Relaxed surfaces of GeSi2P3 (P4/m)

Miller indices refer to the conventional cell with roughly a = 13.3 Å, c = 3.5 Å. A slab's termination, or an adsorbate's site, needn't be the most stable one. Unless it was free, the lattice is the bulk crystal's, which may come from another functional.

A (100) slab (4 Ge, 12 P and 8 Si atoms), relaxed in r2SCAN:
24
Lattice="3.539 0 0 0 13.282 0 0 0 25.1782" pbc="T T F"
P 0 11.043 6.923
Ge 1.769 12.569 6.984
P 1.769 2.767 8.965
Si 1.769 0.497 9.127
Si 0 10.934 9.17
P 1.769 9.636 9.786
Si 0 3.35 10.266
P 0 12.953 10.255
P 0 5.614 10.432
Ge 1.769 5.597 11.958
Si 1.769 9.819 12.046
P 0 2.314 12.295
P 0 10.968 12.883
Si 1.769 3.463 13.132
Ge 1.769 7.685 13.22
P 0 7.668 14.747
P 0 0.329 14.923
Si 0 9.932 14.912
P 1.769 3.646 15.392
Si 0 2.348 16.008
Si 1.769 12.785 16.052
P 1.769 10.515 16.213
Ge 1.769 0.713 18.194
P 0 2.239 18.255

A (221) slab (16 Ge, 48 P and 32 Si atoms), relaxed in r2SCAN:
96
Lattice="15.0502 0 0 3.3287 14.6775 0 0 0 26.2083" pbc="T T F"
P 11.227 5.542 7.03
Ge 3.875 9.813 7.947
Si 12.668 6.966 8.069
Ge 11.737 0.215 8.225
P 7.371 11.786 8.21
P 15.116 10.039 8.402
Si 17.076 11.185 8.366
Si 16.083 8.009 8.532
Si 10.018 6.517 8.576
P 9.099 10.282 8.581
P 14.774 6.21 8.686
P 3.194 7.672 8.689
P 13.799 12.825 8.667
P 17.184 13.339 8.665
P 7.81 6.788 8.829
P 10.293 13.819 9.028
Ge 10.786 4.039 9.081
Ge 5.849 10.349 9.346
P 8.453 3.454 9.673
Si 8.949 12.217 9.744
P 11.431 7.82 9.755
Si 7.733 8.874 9.756
Si 12.129 13.275 10.116
Si 15.491 13.145 10.152
Si 8.061 5.433 10.639
P 12.034 0.616 10.712
Si 11.352 5.763 10.732
Si 15.522 9.755 10.676
Ge 2.408 8.266 10.913
Si 14.671 6.506 10.958
P 13.771 8.541 11.379
P 5.092 11.193 11.408
P 12.024 11.399 11.371
Ge 9.872 0.293 11.534
P 13.275 4.869 11.58
P 6.033 5.552 11.654
Ge 8.759 2.447 11.804
P 15.805 11.668 11.838
P 1.663 6.242 11.885
P 8.462 12.545 11.912
P 8.025 8.807 11.995
P 9.675 6.045 12.172
Ge 4.301 9.14 12.23
Si 7.086 10.827 12.421
P 6.54 2.081 12.546
Si 6.183 7.615 12.583
Si 13.747 11.893 12.783
Si 10.446 11.95 12.878
Si 9.669 4.113 13.331
Si 6.367 4.17 13.425
Si 13.931 8.448 13.625
P 13.575 13.982 13.662
Si 13.028 5.236 13.787
Ge 15.813 6.924 13.978
P 10.439 10.018 14.036
P 12.09 7.256 14.213
P 11.653 3.519 14.296
P 3.402 9.821 14.323
P 4.309 4.395 14.371
Ge 11.356 13.617 14.404
P 14.082 10.511 14.554
P 6.839 11.194 14.628
Ge 6.914 1.093 14.674
P 8.091 4.664 14.837
P 15.023 4.87 14.8
P 6.343 7.522 14.829
Ge 2.656 7.797 15.295
Si 5.443 9.557 15.251
P 4.751 0.77 15.496
Si 4.593 6.309 15.533
Si 8.762 10.3 15.476
Si 12.054 10.63 15.569
Si 7.985 2.788 16.092
Si 4.624 2.918 16.057
Si 11.165 3.846 16.464
Si 12.381 7.19 16.452
P 8.683 8.244 16.453
P 11.662 12.609 16.535
Ge 14.266 5.715 16.863
Ge 9.328 12.024 17.127
P 9.821 2.244 17.181
P 12.305 9.276 17.38
P 2.93 2.724 17.543
P 6.315 3.239 17.541
P 16.92 8.391 17.519
P 5.341 9.853 17.522
P 11.015 5.782 17.627
Si 10.096 9.546 17.632
Si 4.031 8.055 17.676
Si 3.038 4.879 17.842
P 4.999 6.025 17.806
Ge 5.049 1.171 17.984
P 12.744 4.277 17.998
Si 7.446 9.097 18.139
Ge 16.239 6.25 18.261
P 8.888 10.521 19.179

A (301) slab (16 Ge, 48 P and 32 Si atoms), relaxed in r2SCAN:
96
Lattice="13.282 0 0 0 17.0039 0 0 0 24.5548" pbc="T T F"
P 2.619 0.288 6.616
P 11.936 12.173 6.705
P 10.349 13.566 6.865
P 0.657 5.191 6.954
Ge 0.655 7.77 7.043
P 4.68 16.313 6.986
P 2.469 13.527 7.127
Si 0.406 13.527 7.705
Si 3.165 2.05 7.984
P 7.731 3.878 7.969
Si 2.348 4.297 7.962
Si 2.857 15.511 8.012
P 12.723 15.445 8.338
Ge 7.622 1.629 8.369
Ge 5.291 0.992 8.504
Si 9.867 4.01 8.505
P 10.593 6.099 8.531
Si 12.866 6.329 8.634
P 2.305 8.697 8.593
Si 9.631 0.584 8.653
Ge 12.629 11.635 8.879
Si 10.836 14.323 8.921
P 11.068 2.271 9.197
P 3.73 5.438 9.255
P 2.073 2.153 9.945
Ge 0.764 9.881 9.92
P 9.489 15.807 10.022
Si 2.39 7.062 10.129
P 11.096 12.584 10.341
P 2.651 15.406 10.273
Ge 7.688 3.781 10.416
Si 0.383 15.464 10.367
P 0.389 6.182 10.727
Si 9.978 6.232 10.721
P 5.389 0.519 10.803
Si 3.444 3.765 10.765
P 7.701 6.116 10.82
Si 3.15 0.452 11.044
Si 9.872 2.847 11.082
P 12.828 0.389 11.159
Si 12.892 8.226 11.313
P 10.611 8.351 11.297
Ge 5.569 2.786 11.381
P 2.211 11.076 11.364
Ge 12.593 13.737 11.699
Si 10.82 16.501 11.753
P 11.005 4.595 11.936
P 3.703 7.658 11.911
P 9.579 1.181 12.644
P 2.277 4.244 12.619
Si 2.462 9.342 12.802
Ge 0.689 12.106 12.856
Si 0.39 0.613 13.242
Ge 7.713 6.053 13.174
P 11.071 14.766 13.191
P 2.671 0.488 13.258
P 0.454 8.45 13.396
Si 3.41 5.992 13.472
Si 10.132 8.386 13.51
P 5.581 2.723 13.734
Si 3.304 2.606 13.834
P 12.893 2.657 13.828
Si 9.838 5.074 13.79
P 7.893 8.32 13.752
Ge 5.594 5.058 14.139
Si 12.899 10.379 14.187
P 2.186 13.259 14.214
P 10.631 10.437 14.282
Si 10.892 1.777 14.426
P 3.793 10.035 14.532
P 11.209 6.686 14.61
Ge 12.518 15.962 14.635
P 9.552 3.401 15.3
P 2.214 6.568 15.358
Si 2.446 11.519 15.634
Ge 0.653 14.208 15.676
Si 0.416 2.51 15.921
Si 3.651 8.254 15.902
P 10.977 0.142 15.962
P 2.689 2.739 16.024
Si 3.415 4.829 16.05
Ge 7.991 7.847 16.051
Ge 5.66 7.21 16.186
P 0.559 10.398 16.217
Si 10.425 10.332 16.543
Si 10.934 4.542 16.593
P 5.551 4.96 16.586
Si 10.117 6.789 16.571
Si 12.876 12.315 16.85
P 10.813 12.315 17.427
Ge 12.627 1.069 17.512
P 12.625 3.648 17.601
P 8.602 9.529 17.569
P 2.933 12.276 17.69
P 10.663 8.551 17.939
P 1.346 13.67 17.85

A (321) slab (20 Ge, 60 P and 40 Si atoms), relaxed in r2SCAN:
120
Lattice="15.0502 0 0 -4.993 16.2543 0 0 0 28.4044" pbc="T T F"
P 2.854 8.029 7.246
P 8.147 13.37 7.623
P 7.072 11.442 8.239
Si 4.689 7.15 8.332
P 3.34 11.893 8.436
Si 3.557 9.653 8.52
Ge 12.82 6.595 8.686
P 10.724 11.061 8.705
Ge 6.44 14.525 8.683
P 10.522 7.451 9.028
P 8.155 5.494 9.068
Ge 8.786 1.658 9.21
Ge 1.305 8.494 9.245
Si 9.702 3.846 9.309
Si 8.944 12.15 9.346
Si 5.328 12.47 9.318
Si 6.383 4.148 9.436
P 4.362 5.08 9.416
P 0.246 10.721 9.476
P 11.808 4.29 9.564
P 5.156 8.808 9.844
P 6.556 2.028 9.995
Si 10.628 9.406 10.154
Si 2.066 11.708 10.313
P 7.068 15.997 10.38
Si 11.233 6.147 10.736
Si 3.141 8.633 10.879
P 1.736 13.873 10.936
Ge 9.832 0.274 10.999
P -1.737 6.813 11.163
Si 7.948 5.483 11.382
P 9.121 13.095 11.374
P 8.776 9.339 11.47
P 5.346 12.789 11.535
Si 4.6 5.637 11.614
Ge -2.525 8.957 11.627
Ge -0.673 10.542 11.648
Si 7.166 14.168 11.733
P 6.385 7.027 11.81
Si 3.773 14.429 11.785
Ge 6.924 3.344 12.003
P 3.048 10.549 12.041
P -1.521 12.724 12.007
P 2.689 6.726 12.051
P 9.869 5.814 12.516
Si 8.981 11.226 12.685
Si 0.451 13.537 12.778
P 10.344 1.56 12.9
P 4.787 3.782 12.893
Si 9.648 8.004 13.098
Si 1.156 10.318 13.245
P 0.102 15.67 13.453
Ge 8.171 2.004 13.638
P 11.676 8.728 13.828
P 7.436 14.953 13.844
P 7.127 11.179 13.971
P 3.701 14.591 14.039
Si 6.344 7.221 14.053
Si 2.998 7.408 14.168
Ge 10.843 10.896 14.209
Ge -2.379 12.508 14.195
Si 5.466 15.997 14.236
P 4.763 8.814 14.366
P 1.337 12.226 14.433
Si 2.12 16.183 14.351
P 1.028 8.451 14.561
P -3.212 14.676 14.577
Ge 5.286 5.146 14.766
P 8.362 7.734 14.951
Si 7.308 13.086 15.16
Si -1.184 15.4 15.307
P 8.67 3.368 15.511
P 3.113 5.59 15.504
Si 8.013 9.867 15.626
Si -0.517 12.178 15.72
P 3.588 1.336 15.888
P 10.768 0.424 16.354
Ge 6.533 3.806 16.402
P 9.985 10.681 16.398
P 5.416 12.855 16.364
P 7.072 0.123 16.595
Si 4.691 8.975 16.619
Si 1.297 9.236 16.671
Si 8.857 1.513 16.79
Ge 9.137 12.862 16.756
Ge -4.062 14.447 16.778
P 3.118 10.615 16.87
P -0.312 14.065 16.934
Si 5.509 1.667 17.023
P -0.657 10.31 17.031
P 0.144 0.337 17.242
Ge 3.625 6.876 17.405
P 6.728 9.531 17.468
Si 5.323 14.771 17.525
Si 2.224 1.003 17.668
P 1.396 7.407 18.024
Si 6.398 11.696 18.091
Si -2.164 13.998 18.25
P 6.901 5.122 18.41
P 3.308 14.597 18.56
P 1.649 2.86 18.841
P 8.218 12.683 18.928
P 9.095 2.07 18.989
Si 7.074 3.002 18.969
Si 3.755 3.304 19.096
Si 3.136 10.934 19.087
Si -0.48 11.254 19.059
Ge 4.671 5.492 19.194
Ge 7.159 14.91 19.159
P 5.302 1.656 19.337
P -2.058 15.953 19.376
Ge 0.637 0.555 19.718
Ge 2.024 8.88 19.722
P -2.26 12.343 19.699
Si 4.907 13.752 19.884
P 5.124 11.511 19.968
Si 8.768 0 20.073
P 1.392 11.963 20.165
P 0.317 10.034 20.781
P 5.61 15.375 21.159

A (111) slab (16 Ge, 48 P and 32 Si atoms), relaxed in r2SCAN:
96
Lattice="13.7454 0 0 0.9112 13.7152 0 0 0 26.7166" pbc="T T F"
P 9.989 1.936 6.463
P 0.202 2.404 6.722
P 8.101 13.6 6.942
P 9.997 12.27 7.292
Si 11.841 1.884 7.544
Si 10.979 8.413 7.564
P 12.585 9.829 7.693
Ge 4.808 11.708 7.942
Si 8.997 0.697 7.973
P 1.749 1.448 8.054
Ge 12.8 3.916 8.345
Si 2.897 12.938 8.294
Ge 11.821 6.314 8.413
P 8.904 8.886 8.36
Ge 7.003 12.466 8.688
Si 8.976 11.1 8.948
P 1.163 11.616 8.875
P 4.545 9.672 9.054
P 12.239 0.437 9.191
Si 2.371 9.779 9.223
Si 12.922 8.349 9.318
P 9.947 5.766 9.745
Si 0.409 1.428 9.878
P 1.36 7.951 9.952
P 8.816 1.501 10.099
Si 9.691 7.942 10.278
P 0.253 3.632 10.351
P 6.529 13.639 10.684
Si 10.952 1.249 10.823
P 11.613 8.914 11.083
P 9.711 11.539 11.058
Si 1.916 11.86 11.07
Ge 4.021 10.59 11.267
Si 8.715 13.585 11.29
Ge 12.092 3.238 11.642
P 1.254 0.324 11.688
P 7.944 8.226 11.711
Ge 10.89 5.319 11.822
Ge 6.086 11.735 11.987
Si 1.444 8.669 12.119
Si 8.14 10.424 12.246
P 14.166 10.688 12.318
P 12.223 13.38 12.391
Si 11.978 7.324 12.633
P 3.644 8.716 12.66
P 8.913 5 13.032
Si 13.264 0.553 13.155
P 14.143 7.049 13.297
P 7.88 0.697 13.419
Si 8.759 7.193 13.561
P 13.111 2.746 13.684
Si 10.046 0.423 14.083
P 5.545 12.746 14.057
P 10.712 8.082 14.325
P 8.769 10.774 14.398
Si 1.049 11.038 14.471
Si 7.746 12.792 14.597
Ge 3.103 9.727 14.73
Ge 11.134 2.427 14.895
P 7.024 7.423 15.028
P 1.246 13.236 15.005
Ge 9.931 4.509 15.075
Si 14.22 7.877 15.426
Ge 5.169 10.871 15.449
Si 7.273 9.602 15.646
P 11.322 12.548 15.633
P 13.224 9.923 15.659
Si 11.071 6.498 15.894
P 2.66 7.823 16.032
P 8.025 4.115 16.366
Si 13.244 13.52 16.439
P 13.208 6.246 16.618
Si 7.869 6.318 16.839
P 7.829 13.511 16.764
P 12.076 1.98 16.971
Si 10.013 13.113 17.399
P 9.785 7.31 17.525
Si 6.818 11.683 17.494
P 4.644 11.79 17.662
P 8.027 9.846 17.842
Si 13.959 10.362 17.769
Ge 2.186 8.996 18.028
Ge 10.203 1.433 18.304
Ge 9.223 3.831 18.372
Si 6.292 8.524 18.423
P 14.031 12.576 18.357
P 6.529 6.299 18.663
Si 13.027 7.049 18.744
Ge 4.382 9.753 18.775
P 10.35 11.632 19.024
Si 10.183 5.863 19.173
Si 11.956 13.049 19.153
P 12.938 9.192 19.425
P 1.088 7.862 19.774
P 8.077 5.343 19.995
P 12.035 5.811 20.253

A (201) slab (16 Ge, 48 P and 32 Si atoms), relaxed in r2SCAN:
96
Lattice="13.282 0 0 0 15.0502 0 0 0 26.2461" pbc="T T F"
P 3.183 1.173 6.714
P 3.525 4.811 6.961
P 5.179 0.114 7.241
P 1.288 7.612 7.198
P 2.751 12.419 7.213
Ge 12.373 10.756 7.589
Si 0.681 12.557 7.571
Si 3.226 14.42 8.028
P 13.073 14.635 7.955
Si 3.518 2.998 8.138
P 0.154 5.858 8.241
Si 2.412 6.067 8.34
Ge 5.55 1.853 8.772
Ge 7.801 2.789 8.799
P 7.713 5.094 8.839
Ge 0.513 9.152 8.834
Si 9.929 2.008 8.916
Si 11.316 13.746 8.991
P 11.063 11.633 9.404
Si 9.826 5.298 9.456
P 11.203 3.615 9.897
Si 12.749 7.267 9.887
P 10.457 7.365 9.884
P 9.721 15.03 9.88
P 2.3 3.015 10.075
Si 0.503 14.511 10.133
P 3.616 6.584 10.18
P 2.763 14.291 10.241
P 2.189 9.904 10.333
Si 3.304 1.257 11.103
P 5.577 1.288 11.078
Ge 12.558 12.587 11.083
P 12.94 1.257 11.216
Si 3.461 4.578 11.223
Ge 7.718 4.693 11.251
Si 2.299 7.92 11.441
Si 10.942 0.324 11.765
Ge 5.595 3.523 11.806
Si 9.918 3.727 11.829
Ge 0.665 10.72 11.904
P 0.298 6.973 11.973
P 7.611 6.887 12.121
Si 9.873 7.088 12.076
P 11.12 13.363 12.787
Si 12.763 8.846 12.94
P 9.669 1.757 12.961
P 10.502 9.067 12.958
P 10.936 5.332 13.051
P 2.346 4.654 13.195
P 2.78 0.919 13.288
Si 0.519 1.14 13.306
P 3.613 8.229 13.285
P 2.162 11.673 13.459
P 5.671 3.099 14.125
Si 3.409 2.898 14.171
P 12.984 3.013 14.274
Ge 12.617 14.316 14.342
Si 3.364 6.259 14.418
Ge 7.687 6.463 14.44
Si 2.34 9.662 14.481
Si 10.983 2.066 14.806
Ge 5.564 5.293 14.995
Si 9.821 5.408 15.023
P 0.342 8.729 15.031
Si 9.978 8.729 15.143
P 7.705 8.698 15.168
Ge 0.724 12.449 15.163
P 11.093 0.082 15.913
P 10.519 10.745 16.005
P 9.666 3.402 16.066
Si 12.779 10.525 16.113
P 10.982 6.971 16.171
P 2.079 6.371 16.349
P 2.825 2.621 16.362
Si 0.533 2.719 16.359
P 3.561 10.006 16.366
Si 3.456 4.688 16.79
P 2.219 13.403 16.842
Si 3.353 7.978 17.33
Si 1.966 11.29 17.255
Ge 12.769 0.834 17.412
P 5.569 4.892 17.407
Ge 5.481 7.197 17.447
Ge 7.732 8.134 17.474
Si 10.87 3.919 17.906
P 13.128 4.128 18.005
Si 9.764 6.988 18.108
Si 10.056 10.617 18.218
P 0.209 10.401 18.291
Si 12.601 12.48 18.675
Ge 0.909 14.28 18.657
P 11.994 2.374 19.048
P 8.103 9.872 19.006
P 10.531 12.617 19.033
P 9.757 5.175 19.285
P 10.099 8.813 19.532

A (331) slab (20 Ge, 60 P and 40 Si atoms), relaxed in r2SCAN:
120
Lattice="17.0039 0 0 6.6291 15.6584 0 0 0 26.8803" pbc="T T F"
P 17.75 6.487 7.135
P 12.323 4.8 7.387
P 18.534 10.19 7.413
Si 19.205 8.019 7.457
Ge 5.302 9.702 7.556
P 17.296 13.212 7.848
Si 20.517 11.143 7.901
Ge 18.887 15.12 7.94
P 4.308 7.599 7.965
P 20.692 13.261 8.458
P 8.849 11.332 8.626
Si 11.003 5.842 8.811
P 8.819 6.281 8.765
Si 13.704 5.657 8.978
Ge 11.526 3.239 9.209
P 10.379 9.672 9.169
P 9.09 2.852 9.31
Si 17.269 6.568 9.272
Ge 7.034 9.932 9.299
Si 15.885 13.567 9.437
Si 18.358 9.657 9.643
P 15.691 4.905 9.664
Si 18.82 13.113 9.66
Si 8.711 8.284 9.882
P 16.376 8.585 9.879
Ge 20.14 7.988 10.052
P 14.986 11.666 10.14
P 11.624 13.112 10.21
P 12.376 6.883 10.287
Si 8.662 4.751 10.442
Si 10.132 11.522 10.455
P 18.902 15.183 10.472
P 19.049 5.969 10.587
Si 11.924 4.769 11.092
P 6.499 4.922 11.123
P 18.671 11.384 11.093
Ge 16.655 15.11 11.089
Ge 8.986 1.637 11.346
P 5.96 10.604 11.285
Si 13.199 12.241 11.456
P 6.652 1.397 11.619
Ge 4.875 8.565 11.731
Si 16.563 11.797 11.817
Si 15.22 5.156 11.892
P 13.6 3.62 12.12
P 8.572 7.951 12.11
Si 16.356 8.306 12.126
P 10.043 5.078 12.267
Si 6.579 6.883 12.261
P 14.414 7.21 12.402
P 12.777 10.222 12.412
P 9.257 11.62 12.522
Ge 18.055 6.634 12.592
Si 7.71 9.984 12.585
Si 6.475 3.357 12.761
P 16.514 13.752 13.004
Si 9.757 3.027 13.185
P 17.011 4.607 13.156
Ge 14.164 13.593 13.251
P 16.415 10.195 13.396
P 4.335 3.553 13.484
Ge 6.586 0.156 13.629
P 20.743 9.141 13.725
Si 10.992 10.721 13.696
P 10.864 15.654 13.876
Si 14.274 10.391 14.119
Si 13.039 3.764 14.295
Ge 19.698 7.114 14.288
P 11.493 2.128 14.358
P 7.972 3.526 14.468
P 6.335 6.538 14.478
Si 14.171 6.865 14.62
P 10.706 8.67 14.614
Si 4.394 5.442 14.754
P 12.178 5.797 14.77
P 7.15 10.128 14.76
Si 5.53 8.592 14.988
Si 4.187 1.951 15.064
Ge 15.875 5.183 15.149
P 14.097 12.351 15.261
Si 7.551 1.507 15.424
Ge 11.764 12.111 15.534
P 14.79 3.144 15.595
P 2.078 2.364 15.787
P 14.251 8.826 15.758
Si 8.826 8.979 15.789
Ge 10.724 14.297 15.792
P 18.704 7.779 16.293
Si 10.617 2.226 16.425
Si 12.088 8.997 16.439
P 8.476 14.223 16.409
P 8.374 6.865 16.593
P 9.126 0.636 16.67
P 5.763 2.082 16.74
Ge 17.614 5.76 16.828
P 4.374 5.163 17.001
Si 12.039 5.464 16.998
Si 1.929 0.635 17.221
Si 2.392 4.092 17.237
P 5.058 8.843 17.217
Si 4.864 0.181 17.443
Ge 13.715 3.816 17.581
Si 3.481 7.18 17.608
P 11.659 10.896 17.57
P 10.37 4.076 17.712
Ge 9.224 10.509 17.672
Si 7.046 8.091 17.902
P 11.93 7.467 18.116
Si 9.746 7.906 18.069
P 11.901 2.416 18.255
P 17.061 0.487 18.422
P 16.441 6.149 18.915
Ge 8.491 14.287 18.941
P 3.454 0.536 19.032
Si 17.237 2.606 18.979
Ge 15.448 4.046 19.325
Si 18.549 5.729 19.423
P 2.215 3.558 19.467
P 8.426 8.948 19.494
P 20.003 7.261 19.745

A (331) slab (20 Ge, 60 P and 40 Si atoms), relaxed in r2SCAN:
120
Lattice="17.0039 0 0 6.6291 15.6584 0 0 0 26.8803" pbc="T T F"
P 17.755 6.497 7.145
P 12.338 4.813 7.381
P 18.533 10.201 7.416
Si 19.21 8.033 7.462
Ge 5.302 9.713 7.559
P 17.297 13.212 7.848
Si 20.516 11.154 7.902
Ge 18.886 15.121 7.935
P 4.311 7.611 7.966
P 20.695 13.272 8.461
P 8.842 11.334 8.623
Si 11.009 5.828 8.816
P 8.824 6.278 8.764
Si 13.73 5.739 8.917
Ge 11.516 3.243 9.203
P 10.374 9.672 9.152
P 9.082 2.852 9.308
Si 17.265 6.57 9.283
Ge 7.035 9.932 9.301
Si 15.881 13.572 9.429
Si 18.363 9.665 9.647
P 15.681 4.924 9.661
Si 18.823 13.122 9.661
Si 8.714 8.281 9.879
P 16.38 8.593 9.884
Ge 20.141 7.993 10.054
P 14.988 11.669 10.138
P 11.628 13.097 10.193
P 12.374 6.872 10.289
Si 8.657 4.749 10.439
Si 10.125 11.512 10.451
P 18.897 15.192 10.467
P 19.051 5.975 10.586
Si 11.922 4.766 11.09
P 6.494 4.921 11.121
P 18.674 11.395 11.096
Ge 16.649 15.117 11.08
Ge 8.977 1.64 11.342
P 5.963 10.604 11.285
Si 13.199 12.236 11.455
P 6.646 1.393 11.626
Ge 4.877 8.564 11.735
Si 16.565 11.801 11.818
Si 15.216 5.164 11.887
P 13.602 3.62 12.118
P 8.574 7.95 12.108
Si 16.357 8.307 12.131
P 10.043 5.073 12.263
Si 6.579 6.88 12.261
P 14.411 7.217 12.404
P 12.781 10.222 12.413
P 9.261 11.617 12.523
Ge 18.056 6.636 12.592
Si 7.71 9.981 12.589
Si 6.469 3.356 12.761
P 16.51 13.76 12.996
Si 9.752 3.028 13.183
P 17.006 4.61 13.151
Ge 14.164 13.596 13.25
P 16.42 10.199 13.399
P 4.33 3.549 13.482
Ge 6.585 0.152 13.631
P 20.747 9.138 13.73
Si 10.997 10.72 13.697
P 10.868 15.647 13.885
Si 14.28 10.392 14.119
Si 13.039 3.767 14.291
Ge 19.698 7.112 14.288
P 11.489 2.131 14.358
P 7.969 3.526 14.467
P 6.338 6.531 14.477
Si 14.17 6.868 14.62
P 10.706 8.675 14.618
Si 4.392 5.441 14.749
P 12.175 5.798 14.772
P 7.148 10.128 14.763
Si 5.533 8.584 14.994
Si 4.185 1.948 15.062
Ge 15.873 5.184 15.145
P 14.104 12.355 15.254
Si 7.551 1.512 15.425
Ge 11.773 12.108 15.538
P 14.787 3.144 15.595
P 2.076 2.353 15.784
P 14.256 8.827 15.76
Si 8.828 8.982 15.791
Ge 10.73 14.29 15.8
P 18.702 7.773 16.294
Si 10.625 2.236 16.429
Si 12.093 8.999 16.441
P 8.481 14.214 16.413
P 8.376 6.876 16.591
P 9.122 0.651 16.688
P 5.762 2.079 16.742
Ge 17.612 5.755 16.826
P 4.37 5.155 16.996
Si 12.036 5.467 17.002
Si 1.927 0.626 17.219
Si 2.387 4.083 17.233
P 5.068 8.824 17.22
Si 4.869 0.176 17.451
Ge 13.715 3.816 17.579
Si 3.485 7.178 17.597
P 11.668 10.896 17.572
P 10.375 4.076 17.728
Ge 9.234 10.505 17.677
Si 7.02 8.009 17.963
P 11.926 7.47 18.117
Si 9.74 7.92 18.065
P 11.908 2.414 18.257
P 17.059 0.476 18.419
P 16.438 6.137 18.915
Ge 8.493 14.285 18.945
P 3.452 0.536 19.032
Si 17.237 2.594 18.979
Ge 15.448 4.035 19.321
Si 18.544 5.715 19.419
P 2.217 3.547 19.464
P 8.412 8.935 19.5
P 19.998 7.251 19.736

A (121) slab (16 Ge, 48 P and 32 Si atoms), relaxed in r2SCAN:
96
Lattice="13.7454 0 0 1.8223 14.9395 0 0 0 25.4159" pbc="T T F"
Ge 2.371 9.462 6.948
P 2.765 5.602 7.104
P 6.493 1.142 7.203
P 4.519 2.372 7.289
Si 15.325 13.502 7.343
P 4.89 5.947 7.478
P 5.682 13.601 7.621
Ge 9.803 3.292 7.689
P 4.581 9.552 8.008
P 14.696 11.383 7.972
Si 3.703 14.114 8.242
Si 11.718 2.16 8.278
P 10.137 5.529 8.262
Si 1.875 7.332 8.257
Si 12.321 5.45 8.438
Si 4.78 0.484 8.483
P 13.492 3.562 8.486
P 13.718 14.879 8.549
Ge 7.564 2.755 8.56
Si 5.463 4.01 8.581
P 13.34 7.389 8.69
Si 4.794 7.552 9.088
P 1.495 1.072 9.348
Ge 2.386 12.286 9.512
Ge 3.876 10.449 10.004
P 2.956 6.879 10.179
Si 13.301 0.356 10.288
P 6.628 7.551 10.479
Ge 10.64 5.131 10.624
P 4.939 0.309 10.722
Si 12.764 3.865 10.691
P 8.093 2.075 10.757
P 4.883 4.128 10.771
Si 13.257 7.201 10.969
P 5.817 11.055 11.13
Si 2.754 0.721 11.174
Si 2.67 8.772 11.297
Si 5.935 2.214 11.434
P 15.184 13.314 11.368
P 11.058 7.27 11.547
Ge 8.548 4.22 11.617
Si 6.476 5.546 11.564
P 14.261 5.272 11.663
P 14.209 9.11 11.748
P 12.494 1.89 11.791
Si 5.916 9.005 12.101
P 2.412 2.611 12.33
Ge 3.44 13.924 12.415
Ge 4.761 11.974 13
P 3.966 8.348 13.086
Si 0.462 1.954 13.314
P 7.629 9.069 13.625
P 5.914 1.848 13.667
P 5.863 5.687 13.753
Ge 11.575 6.739 13.799
P 9.065 3.688 13.869
Si 13.647 5.412 13.852
Si 14.189 8.744 13.982
P 6.762 12.584 14.048
Si 3.708 2.186 14.119
Si 3.624 10.238 14.242
P 2.383 14.844 14.286
Si 6.867 3.758 14.447
P 1.495 6.83 14.645
Si 7.359 7.094 14.725
P 12.03 8.884 14.659
P 1.439 10.65 14.693
Ge 9.484 5.828 14.792
P 13.496 3.408 14.937
Si 6.823 10.603 15.127
P 3.423 4.08 15.237
Ge 2.503 0.51 15.412
Ge 5.814 13.612 15.903
P 4.884 9.887 16.068
Si 1.584 3.406 16.328
P 6.783 3.569 16.726
Si 0.916 6.949 16.835
P 6.631 7.397 16.93
Ge 12.56 8.204 16.856
Si 1.598 10.475 16.933
P 8.228 11.019 16.867
Si 7.803 5.509 16.978
Si 8.406 8.799 17.137
Si 4.503 3.627 17.159
P 9.987 5.429 17.154
Si 4.498 11.784 17.174
P 1.797 1.407 17.408
P 7.25 14.515 17.444
Ge 10.32 7.667 17.727
P 2.518 12.297 17.794
P 1.488 5.012 17.938
P 1.859 8.587 18.127
Si 6.621 12.397 18.073
P 13.631 9.817 18.213
P 3.613 5.357 18.312
Ge 4.007 1.496 18.468
